Relaxed structures from a DFT study of CH3CH(CH3)NCHCHNC(CH2)CH3 adsorbed on Ni-terminated δ-Ni2Si(100) (axes b < a < c)

They can include metastable forms and reference structures, such as a clean host or a free molecule. Learned potentials proposed many of the starting structures, and made any amorphous part.

A slab (C8H14N2Ni72Si36), relaxed in rev-vdW-DF2 with the first 48 atoms held:
132
Lattice="13.1821 0 0 -5.6624 11.904 0 0 0 25" pbc="T T F"
Ni -0.02 1.707 6
Ni 10.021 3.691 6
Ni 6.881 5.675 6
Ni 3.74 7.659 6
Ni 0.599 9.643 6
Ni -2.542 11.627 6
Ni 4.464 1.849 6.646
Ni 1.323 3.833 6.646
Ni -1.818 5.817 6.646
Ni 8.223 7.801 6.646
Ni 5.083 9.785 6.646
Ni 1.942 11.769 6.646
Si 8.826 1.8 6.872
Si 5.686 3.784 6.872
Si 2.545 5.768 6.872
Si -0.596 7.752 6.872
Si -3.737 9.736 6.872
Si 6.305 11.72 6.872
Si 2.235 1.8 7.232
Si -0.905 3.784 7.232
Si 9.136 5.768 7.232
Si 5.995 7.752 7.232
Si 2.854 9.736 7.232
Si -0.286 11.72 7.232
Ni 11.055 1.849 7.459
Ni 7.914 3.833 7.459
Ni 4.773 5.817 7.459
Ni 1.632 7.801 7.459
Ni -1.508 9.785 7.459
Ni -4.649 11.769 7.459
Ni 6.571 1.707 8.104
Ni 3.43 3.691 8.104
Ni 0.289 5.675 8.104
Ni -2.851 7.659 8.104
Ni 7.19 9.643 8.104
Ni 4.049 11.627 8.104
Ni 3.47 0.277 8.508
Ni 0.33 2.261 8.508
Ni 10.371 4.245 8.508
Ni 7.23 6.229 8.508
Ni 4.09 8.213 8.508
Ni 0.949 10.197 8.508
Ni 12.169 0.135 9.154
Ni 9.028 2.119 9.154
Ni 5.887 4.103 9.154
Ni 2.747 6.087 9.154
Ni -0.394 8.071 9.154
Ni -3.535 10.055 9.154
Si 4.668 2.163 9.321
Si -1.616 6.125 9.277
Si 8.402 8.123 9.332
Si 7.813 0.182 9.359
Si 1.535 4.161 9.375
Si 5.284 10.109 9.369
Si 1.18 0.148 9.79
Si 11.239 2.135 9.791
Si 8.098 4.11 9.781
Si 4.932 6.098 9.786
Si 1.822 8.085 9.76
Si -1.337 10.077 9.764
Ni 5.566 0.101 9.919
Ni 2.414 2.092 9.906
Ni -0.699 4.087 9.908
Ni 9.324 6.059 9.887
Ni 6.158 8.034 9.936
Ni 3.037 10.021 9.941
Ni 10.043 0.237 10.537
Ni 6.913 2.222 10.533
Ni -2.602 8.18 10.55
Ni 7.504 10.154 10.533
Ni 3.748 4.17 10.559
Ni 0.736 6.206 10.676
Ni 10.075 3.751 11.045
Ni 6.911 5.709 11.037
Ni 0.638 9.68 11.02
Ni -2.528 11.679 11.033
Ni 0.025 1.794 11.053
Ni 3.693 7.678 11.083
Ni 4.459 1.791 11.533
Ni -1.791 5.795 11.5
Ni 1.293 3.878 11.639
Ni 8.2 7.769 11.564
Ni 5.051 9.734 11.598
Ni 1.927 11.755 11.591
Si -0.634 7.747 11.812
Si 2.226 1.784 12.211
Ni 11.034 1.81 12.213
Si 5.685 3.693 12.162
Si -0.94 3.769 12.233
Ni 7.934 3.796 12.219
Ni 4.745 5.767 12.173
Si 9.13 5.754 12.176
Ni -1.548 9.767 12.177
Ni -4.686 11.741 12.207
Si 8.775 1.709 12.34
Si 5.968 7.712 12.268
Si -3.808 9.648 12.258
Si 2.84 9.75 12.271
Si 6.243 11.622 12.316
Si -0.293 11.693 12.257
Si 2.489 5.662 12.496
Ni 1.588 7.862 12.45
Ni 6.528 1.67 12.896
Ni 3.495 3.575 12.908
Ni -2.84 7.583 12.944
Ni 7.158 9.582 12.896
Ni 4.028 11.587 12.92
Ni 0.071 5.672 13.147
N 1.847 5.849 14.21
C 1.794 7.292 14.405
N -0.56 7.015 14.547
H 3.058 3.235 14.604
H 10.508 5.491 14.6
C -2.919 6.551 14.703
C 0.51 7.797 14.745
C -1.849 7.472 14.82
H 4.221 4.664 14.93
H 2.677 7.753 14.868
H 0.617 3.502 15.125
H 0.418 8.811 15.147
H -1.55 9.616 15.126
H 9.327 6.777 15.218
C 3.324 4.123 15.265
C 2.118 5.038 15.44
C -2.03 8.751 15.607
H -3.099 8.977 15.709
C 0.893 4.243 15.892
H 0.03 4.9 16.061
H 3.573 3.618 16.211
H 2.368 5.778 16.222
H -1.599 8.636 16.618
H 1.117 3.707 16.828

A slab (C8H14N2Ni72Si36), relaxed in rev-vdW-DF2 with the first 48 atoms held:
132
Lattice="13.1821 0 0 -5.6624 11.904 0 0 0 25" pbc="T T F"
Ni -0.02 1.707 6
Ni 10.021 3.691 6
Ni 6.881 5.675 6
Ni 3.74 7.659 6
Ni 0.599 9.643 6
Ni -2.542 11.627 6
Ni 4.464 1.849 6.646
Ni 1.323 3.833 6.646
Ni -1.818 5.817 6.646
Ni 8.223 7.801 6.646
Ni 5.083 9.785 6.646
Ni 1.942 11.769 6.646
Si 8.826 1.8 6.872
Si 5.686 3.784 6.872
Si 2.545 5.768 6.872
Si -0.596 7.752 6.872
Si -3.737 9.736 6.872
Si 6.305 11.72 6.872
Si 2.235 1.8 7.232
Si -0.905 3.784 7.232
Si 9.136 5.768 7.232
Si 5.995 7.752 7.232
Si 2.854 9.736 7.232
Si -0.286 11.72 7.232
Ni 11.055 1.849 7.459
Ni 7.914 3.833 7.459
Ni 4.773 5.817 7.459
Ni 1.632 7.801 7.459
Ni -1.508 9.785 7.459
Ni -4.649 11.769 7.459
Ni 6.571 1.707 8.104
Ni 3.43 3.691 8.104
Ni 0.289 5.675 8.104
Ni -2.851 7.659 8.104
Ni 7.19 9.643 8.104
Ni 4.049 11.627 8.104
Ni 3.47 0.277 8.508
Ni 0.33 2.261 8.508
Ni 10.371 4.245 8.508
Ni 7.23 6.229 8.508
Ni 4.09 8.213 8.508
Ni 0.949 10.197 8.508
Ni 12.169 0.135 9.154
Ni 9.028 2.119 9.154
Ni 5.887 4.103 9.154
Ni 2.747 6.087 9.154
Ni -0.394 8.071 9.154
Ni -3.535 10.055 9.154
Si 4.654 2.163 9.245
Si 7.812 0.174 9.287
Si 1.52 4.163 9.363
Si -1.615 6.142 9.363
Si 8.428 8.125 9.367
Si 5.29 10.1 9.364
Si 1.181 0.143 9.79
Ni 5.56 0.1 9.845
Si 11.238 2.121 9.786
Si 8.098 4.124 9.765
Si 4.94 6.103 9.784
Si 1.811 8.073 9.795
Si -1.334 10.057 9.797
Ni 2.413 2.094 9.889
Ni -0.721 4.077 9.915
Ni 9.319 6.061 9.935
Ni 6.183 8.041 9.93
Ni 3.036 10.026 9.911
Ni 0.615 6.187 10.544
Ni -2.528 8.172 10.539
Ni 7.511 10.158 10.545
Ni 10.052 0.208 10.588
Ni 6.885 2.203 10.563
Ni 3.716 4.204 10.59
Ni 0.014 1.772 11.041
Ni 10.07 3.747 11.025
Ni 6.912 5.734 11.039
Ni 3.787 7.743 11.028
Ni 0.632 9.666 11.069
Ni -2.529 11.668 11.055
Ni 4.468 1.822 11.445
Ni 1.894 11.761 11.507
Ni 1.358 3.8 11.611
Ni -1.824 5.805 11.593
Ni 8.212 7.789 11.6
Ni 5.039 9.799 11.611
Si 8.798 1.75 11.959
Si 5.664 3.776 11.974
Si -0.342 11.68 12.125
Si 2.253 1.765 12.191
Ni 11.055 1.837 12.239
Si -0.883 3.784 12.225
Ni 7.916 3.813 12.2
Ni 4.739 5.825 12.207
Ni 1.651 7.739 12.227
Ni -1.544 9.738 12.223
Si 2.832 9.743 12.233
Ni -4.692 11.747 12.225
Si 9.135 5.761 12.266
Si -0.623 7.676 12.322
Si 5.98 7.763 12.26
Si -3.798 9.664 12.335
Si 6.221 11.639 12.332
Si 2.51 5.628 12.403
Ni 0.273 5.633 12.915
Ni -2.869 7.619 12.916
Ni 7.151 9.613 12.918
Ni 6.448 1.711 12.955
Ni 3.544 3.552 13.027
Ni 3.943 11.67 13.059
H 11.066 2.325 14.431
H 1.326 11.686 14.401
C 7.605 0.628 14.719
N 8.93 0.424 14.759
N 5.559 1.872 14.755
H 9.546 3.183 14.773
H 6.321 4.589 14.918
H 2.982 1.89 14.995
C 6.9 1.856 14.989
C 3.398 2.899 14.968
C 4.799 3.029 14.981
C 10.305 2.521 15.215
H 11.539 0.043 15.435
H 7.442 2.73 15.368
H 2.805 3.682 15.445
C 5.456 4.274 15.522
H 4.741 5.105 15.552
C 9.731 1.202 15.73
H 10.809 3.056 16.034
C 10.848 0.299 16.254
H 9.051 1.433 16.573
H 5.811 4.083 16.55
H 4.776 11.269 16.663
H 11.418 0.814 17.041

A slab (C8H14N2Ni72Si36), relaxed in rev-vdW-DF2 with the first 48 atoms held:
132
Lattice="13.1821 0 0 -5.6624 11.904 0 0 0 25" pbc="T T F"
Ni -0.02 1.707 6
Ni 10.021 3.691 6
Ni 6.881 5.675 6
Ni 3.74 7.659 6
Ni 0.599 9.643 6
Ni -2.542 11.627 6
Ni 4.464 1.849 6.646
Ni 1.323 3.833 6.646
Ni -1.818 5.817 6.646
Ni 8.223 7.801 6.646
Ni 5.083 9.785 6.646
Ni 1.942 11.769 6.646
Si 8.826 1.8 6.872
Si 5.686 3.784 6.872
Si 2.545 5.768 6.872
Si -0.596 7.752 6.872
Si -3.737 9.736 6.872
Si 6.305 11.72 6.872
Si 2.235 1.8 7.232
Si -0.905 3.784 7.232
Si 9.136 5.768 7.232
Si 5.995 7.752 7.232
Si 2.854 9.736 7.232
Si -0.286 11.72 7.232
Ni 11.055 1.849 7.459
Ni 7.914 3.833 7.459
Ni 4.773 5.817 7.459
Ni 1.632 7.801 7.459
Ni -1.508 9.785 7.459
Ni -4.649 11.769 7.459
Ni 6.571 1.707 8.104
Ni 3.43 3.691 8.104
Ni 0.289 5.675 8.104
Ni -2.851 7.659 8.104
Ni 7.19 9.643 8.104
Ni 4.049 11.627 8.104
Ni 3.47 0.277 8.508
Ni 0.33 2.261 8.508
Ni 10.371 4.245 8.508
Ni 7.23 6.229 8.508
Ni 4.09 8.213 8.508
Ni 0.949 10.197 8.508
Ni 12.169 0.135 9.154
Ni 9.028 2.119 9.154
Ni 5.887 4.103 9.154
Ni 2.747 6.087 9.154
Ni -0.394 8.071 9.154
Ni -3.535 10.055 9.154
Si 4.66 2.148 9.24
Si 7.81 0.173 9.351
Si 1.511 4.162 9.351
Si -1.618 6.135 9.363
Si 8.429 8.123 9.364
Si 5.294 10.109 9.352
Si 4.962 6.129 9.731
Si 1.2 0.146 9.799
Si 11.227 2.126 9.791
Si 8.104 4.108 9.781
Si 1.811 8.091 9.801
Si -1.33 10.06 9.785
Ni 5.566 0.105 9.916
Ni 2.418 2.107 9.876
Ni -0.723 4.068 9.935
Ni 9.316 6.052 9.931
Ni 6.185 8.048 9.933
Ni 3.049 10.017 9.901
Ni 10.022 0.231 10.537
Ni 0.603 6.197 10.53
Ni -2.536 8.148 10.525
Ni 7.521 10.164 10.539
Ni 6.955 2.171 10.607
Ni 3.729 4.3 10.563
Ni 0.009 1.754 11.045
Ni 10.048 3.731 11.044
Ni 6.886 5.734 11.011
Ni 3.789 7.605 11.077
Ni 0.649 9.742 11.076
Ni -2.492 11.668 11.088
Ni 4.449 1.823 11.434
Ni 1.36 3.789 11.601
Ni -1.836 5.767 11.594
Ni 8.21 7.774 11.595
Ni 5.058 9.742 11.573
Ni 1.883 11.816 11.602
Si 5.686 3.802 11.736
Si 2.24 1.758 12.181
Ni 11.015 1.811 12.208
Ni 7.901 3.807 12.237
Si 2.512 5.697 12.197
Ni 1.606 7.776 12.215
Ni -1.543 9.7 12.174
Si 2.841 9.72 12.203
Ni -4.672 11.73 12.231
Si 8.726 1.728 12.349
Si -0.889 3.744 12.263
Si 9.118 5.748 12.266
Si -0.65 7.634 12.298
Si 5.984 7.726 12.257
Si -3.795 9.646 12.341
Si 6.25 11.631 12.289
Si -0.343 11.687 12.29
Ni 4.795 5.761 12.514
Ni 3.552 3.597 12.933
Ni 0.288 5.611 12.89
Ni -2.877 7.6 12.909
Ni 7.15 9.597 12.905
Ni 4.012 11.581 12.878
Ni 6.199 2.018 13.175
N 5.589 0.239 14.071
H 1.729 11.105 14.156
H 6.398 4.945 14.341
N 4.769 2.852 14.444
C 5.341 5.231 14.4
C 4.431 4.159 14.753
H -0.173 9.522 14.771
C 4.431 0.53 14.852
C 0.952 11.387 14.885
C 4.052 1.802 15.047
H 5.172 6.156 14.965
H -1.794 11.603 15.282
H 7.727 1.272 15.434
H 2.392 3.917 15.544
C 0.392 10.112 15.51
H 3.179 2.03 15.66
C 3.317 4.479 15.729
H 3.077 5.548 15.658
C 7.25 0.406 15.92
H 1.229 9.491 15.865
H -0.258 10.32 16.373
H 2.36 11.761 16.479
H 6.502 0.775 16.637
H 3.652 4.271 16.76

A slab (C8H14N2Ni72Si36), relaxed in rev-vdW-DF2 with the first 48 atoms held:
132
Lattice="13.1821 0 0 -5.6624 11.904 0 0 0 25" pbc="T T F"
Ni -0.02 1.707 6
Ni 10.021 3.691 6
Ni 6.881 5.675 6
Ni 3.74 7.659 6
Ni 0.599 9.643 6
Ni -2.542 11.627 6
Ni 4.464 1.849 6.646
Ni 1.323 3.833 6.646
Ni -1.818 5.817 6.646
Ni 8.223 7.801 6.646
Ni 5.083 9.785 6.646
Ni 1.942 11.769 6.646
Si 8.826 1.8 6.872
Si 5.686 3.784 6.872
Si 2.545 5.768 6.872
Si -0.596 7.752 6.872
Si -3.737 9.736 6.872
Si 6.305 11.72 6.872
Si 2.235 1.8 7.232
Si -0.905 3.784 7.232
Si 9.136 5.768 7.232
Si 5.995 7.752 7.232
Si 2.854 9.736 7.232
Si -0.286 11.72 7.232
Ni 11.055 1.849 7.459
Ni 7.914 3.833 7.459
Ni 4.773 5.817 7.459
Ni 1.632 7.801 7.459
Ni -1.508 9.785 7.459
Ni -4.649 11.769 7.459
Ni 6.571 1.707 8.104
Ni 3.43 3.691 8.104
Ni 0.289 5.675 8.104
Ni -2.851 7.659 8.104
Ni 7.19 9.643 8.104
Ni 4.049 11.627 8.104
Ni 3.47 0.277 8.508
Ni 0.33 2.261 8.508
Ni 10.371 4.245 8.508
Ni 7.23 6.229 8.508
Ni 4.09 8.213 8.508
Ni 0.949 10.197 8.508
Ni 12.169 0.135 9.154
Ni 9.028 2.119 9.154
Ni 5.887 4.103 9.154
Ni 2.747 6.087 9.154
Ni -0.394 8.071 9.154
Ni -3.535 10.055 9.154
Si 7.793 0.188 9.329
Si 5.276 10.089 9.277
Si 4.659 2.174 9.36
Si 1.516 4.16 9.379
Si -1.605 6.131 9.382
Si 8.435 8.099 9.351
Si 1.201 0.159 9.775
Si 11.235 2.148 9.752
Si 8.103 4.115 9.792
Si 4.951 6.094 9.794
Si 1.813 8.089 9.787
Si -1.339 10.066 9.785
Ni 5.554 0.11 9.92
Ni 2.413 2.103 9.934
Ni 9.332 6.048 9.934
Ni 6.178 8.036 9.907
Ni 3.036 10.034 9.901
Ni -0.726 4.069 9.985
Ni 6.885 2.23 10.528
Ni 3.746 4.216 10.547
Ni 0.614 6.197 10.534
Ni -2.516 8.155 10.539
Ni 7.569 10.09 10.537
Ni 10.007 0.279 10.561
Ni -0.024 1.798 11.045
Ni 6.931 5.743 11.025
Ni 0.611 9.706 11.038
Ni -2.495 11.7 11.023
Ni 10.08 3.666 11.079
Ni 3.781 7.717 11.051
Ni 5.05 9.782 11.499
Ni 4.441 1.836 11.593
Ni 1.297 3.843 11.627
Ni -1.818 5.749 11.622
Ni 8.19 7.789 11.604
Ni 1.94 11.734 11.563
Si 6.327 11.657 11.756
Si 8.746 1.73 12.172
Ni 7.884 3.819 12.205
Ni 4.786 5.8 12.211
Ni 1.618 7.796 12.193
Si 5.985 7.785 12.243
Si 2.836 9.726 12.235
Ni -1.558 9.773 12.208
Ni -4.624 11.758 12.178
Si 2.213 1.826 12.271
Si 5.632 3.704 12.313
Si 2.535 5.718 12.33
Si 9.139 5.742 12.256
Si -0.657 7.701 12.283
Si -3.817 9.641 12.309
Si -0.294 11.706 12.251
Ni 11.009 1.71 12.354
Si -0.888 3.752 12.47
Ni 6.55 1.659 12.89
Ni 3.414 3.669 12.923
Ni 0.322 5.736 12.89
Ni -2.881 7.615 12.894
Ni 7.111 9.753 12.979
Ni 4.013 11.562 12.994
N -1.191 3.361 14.171
C 11.633 0.943 14.324
H 12.728 0.873 14.329
C 11.109 2.267 14.319
N 5.206 11.718 14.568
H 10.112 2.439 14.754
H -0.278 5.084 14.822
H 3.979 9.424 14.865
C 7.245 10.336 14.942
C 5.844 10.537 14.89
H -5.252 11.182 15.028
H 10.459 5.431 15.097
C -0.897 4.268 15.291
H 5.409 8.464 15.346
C 4.935 9.451 15.404
H 7.585 9.439 15.467
H 0.879 3.165 15.879
C -2.146 4.918 15.882
C -0.035 3.567 16.34
H 10.387 4.168 16.36
H 4.714 9.668 16.464
H -1.866 5.655 16.648
H -0.591 2.733 16.799
H 0.25 4.266 17.14
